Relaxed surfaces of SrSnP (P4/nmm)

Miller indices refer to the conventional cell with roughly a = 4.3 Å, c = 9.8 Å. A slab's termination, or an adsorbate's site, needn't be the most stable one. Unless it was free, the lattice is the bulk crystal's, which may come from another functional.

A (001) slab (4 P, 4 Sn and 4 Sr atoms), relaxed in r2SCAN:
12
Lattice="4.3782 0 0 0 4.3782 0 0 0 30.3675" pbc="T T F"
P 1.095 1.095 7.714
Sr 3.284 3.284 7.821
Sn 1.095 1.095 10.188
Sn 3.284 3.284 11.179
P 3.284 3.284 13.631
Sr 1.095 1.095 13.669
P 1.095 1.095 16.736
Sr 3.284 3.284 16.698
Sn 1.095 1.095 19.188
Sn 3.284 3.284 20.179
Sr 1.095 1.095 22.546
P 3.284 3.284 22.653
